Relaxed crystal structures

K5AuO2I2 (Pbam), relaxed in PBE:
{"group": "Pbam", "cell": {"a": 7.342, "b": 14.231, "c": 5.596}, "sites": [["K", "2a", 0, 0, 0], ["K", "4g", 0.1038, 0.2623, 0], ["K", "4h", 0.1684, 0.601, 0.5], ["Au", "2c", 0, 0.5, 0], ["O", "4g", 0.1786, 0.61, 0], ["I", "4h", 0.1463, 0.8538, 0.5]]}

CsAuI3 (I4/mmm), relaxed in PBE:
{"group": "I4/mmm", "cell": {"a": 8.463, "c": 12.513}, "sites": [["Cs", "4d", 0, 0.5, 0.25], ["Au", "2a", 0, 0, 0], ["Au", "2b", 0, 0, 0.5], ["I", "8h", 0.2257, 0.2257, 0], ["I", "4e", 0, 0, 0.2906]]}

RbAuI3 (C2/m), relaxed in PBE:
{"group": "I2/m", "cell": {"a": 9.042, "b": 8.082, "c": 12.595, "beta": 104.57}, "sites": [["Rb", "4i", 0.5013, 0, 0.2839], ["Au", "2a", 0, 0, 0], ["Au", "2c", 0, 0, 0.5], ["I", "8j", 0.2186, 0.2344, 0.0436], ["I", "4i", -0.0822, 0, 0.2863]]}

La3AuI3 (P21/m), relaxed in PBE:
{"group": "P2_1/m", "cell": {"a": 9.617, "b": 4.306, "c": 12.934, "beta": 88.63}, "sites": [["Au", "2e", 0.1174, 0.25, 0.1309], ["La", "2e", 0.0985, 0.25, 0.8834], ["La", "2e", 0.3298, 0.75, 0.1296], ["La", "2e", 0.1088, 0.25, 0.3702], ["I", "2e", 0.6145, 0.25, 0.1285], ["I", "2e", 0.3666, 0.75, 0.3793], ["I", "2e", 0.1511, 0.25, 0.6237]]}

AuO(IO3) (Cc), relaxed in PBE:
{"group": "Cc", "cell": {"a": 7.737, "b": 9.984, "c": 6.803, "beta": 108.8}, "sites": [["Au", "4a", 0, -0.0137, 0], ["I", "4a", 0.1585, 0.2755, 0.1319], ["O", "4a", -0.0094, 0.1052, 0.2329], ["O", "4a", 0.1932, 0.1155, -0.009], ["O", "4a", 0.286, 0.3642, 0.9724], ["O", "4a", -0.0626, 0.3279, -0.035]]}

AuO(IO3) (P21/m), no spin, relaxed in PBE:
{"group": "P2_1/m", "cell": {"a": 6.356, "b": 7.163, "c": 4.619, "beta": 103.53}, "sites": [["Au", "2a", 0, 0, 0], ["I", "2e", 0.4241, 0.25, 0.9856], ["O", "2e", 0.1066, 0.25, 0.1732], ["O", "4f", 0.2578, 0.0293, 0.8218], ["O", "2e", 0.5604, 0.25, 0.6852]]}

Y3AuI3 (P21/m), relaxed in PBE:
{"group": "P2_1/m", "cell": {"a": 9.215, "b": 4.172, "c": 12.417, "beta": 90.25}, "sites": [["Au", "2e", 0.1177, 0.25, 0.1233], ["Y", "2e", 0.0952, 0.25, 0.8881], ["Y", "2e", 0.326, 0.75, 0.1231], ["Y", "2e", 0.1188, 0.25, 0.3484], ["I", "2e", 0.611, 0.25, 0.1316], ["I", "2e", 0.3699, 0.75, 0.378], ["I", "2e", 0.1321, 0.25, 0.6133]]}

Ba3AuO2I3 (R32), relaxed in PBE:
{"group": "R32", "cell": {"a": 8.632, "c": 14.921}, "sites": [["Ba", "9d", 0.4257, 0, 0], ["Au", "3b", 0, 0, 0.5], ["O", "6c", 0, 0, 0.3639], ["I", "9e", 0.5713, 0, 0.5]]}

CsAuI2Cl (I4/mmm), relaxed in PBE:
{"group": "I4/mmm", "cell": {"a": 8.365, "c": 11.765}, "sites": [["Cs", "4d", 0, 0.5, 0.25], ["Au", "2a", 0, 0, 0], ["Au", "2b", 0, 0, 0.5], ["I", "8h", 0.228, 0.228, 0], ["Cl", "4e", 0, 0, 0.3029]]}

CsAuI2Cl (C2/m), relaxed in PBE:
{"group": "C2/m", "cell": {"a": 13.994, "b": 8.181, "c": 8.648, "beta": 123.22}, "sites": [["Cs", "4i", 0.247, 0, 0.7128], ["Au", "2a", 0, 0, 0], ["Au", "2d", 0, 0.5, 0.5], ["I", "8j", 0.0189, 0.232, 0.797], ["Cl", "4i", 0.3031, 0, 0.3506]]}

Cs2NaAuI4Cl2 (P21/c), no spin, relaxed in PBE:
{"group": "P2_1/n", "cell": {"a": 8.501, "b": 7.676, "c": 14.618, "beta": 101.57}, "sites": [["Cs", "4e", 1.0333, 0.1103, 0.2636], ["Au", "2b", 0.5, 0, 0], ["Na", "2c", 0, 0.5, 0], ["I", "4e", 0.6665, 0.2879, 0.0577], ["I", "4e", 0.2439, 0.194, 0.9223], ["Cl", "4e", 0.0698, 0.5294, 0.1814]]}

AuTe2I (Pmma), relaxed in PBE:
{"group": "Pmma", "cell": {"a": 12.973, "b": 4.134, "c": 4.826}, "sites": [["Au", "2a", 0, 0, 0], ["Te", "4j", 0.0799, 0.5, 0.3024], ["I", "2e", 0.25, 0, 0.7607]]}

AuO(IO3) (C2/c), relaxed in PBE:
{"group": "C2/c", "cell": {"a": 10.022, "b": 5.041, "c": 7.233, "beta": 91.77}, "sites": [["Au", "4c", 0.25, 0.25, 0], ["I", "4e", 0, 0.4243, 0.25], ["O", "8f", 0.1025, 0.1319, 0.1607], ["O", "8f", 0.1355, 0.4231, 0.4821]]}

CsAuI2 (I4/mcm), relaxed in PBE:
{"group": "I4/mcm", "cell": {"a": 8.934, "c": 10.128}, "sites": [["Cs", "4a", 0, 0, 0.25], ["Au", "4d", 0, 0.5, 0], ["I", "8h", 0.2048, 0.7048, 0]]}

CsAuI2 (Pa-3), no spin, relaxed in PBE:
{"group": "Pa-3", "cell": {"a": 9.67}, "sites": [["Cs", "4a", 0, 0, 0], ["Au", "4b", 0.5, 0.5, 0.5], ["I", "8c", 0.3461, 0.3461, 0.3461]]}

KAuI3 (C2/m), relaxed in PBE:
{"group": "C2/m", "cell": {"a": 12.946, "b": 8.078, "c": 8.928, "beta": 113.4}, "sites": [["K", "4i", 0.2035, 0, 0.7065], ["Au", "2a", 0, 0, 0], ["Au", "2d", 0, 0.5, 0.5], ["I", "4i", 0.2192, 0, 0.1167], ["I", "8j", 0.0541, 0.2651, 0.3297]]}
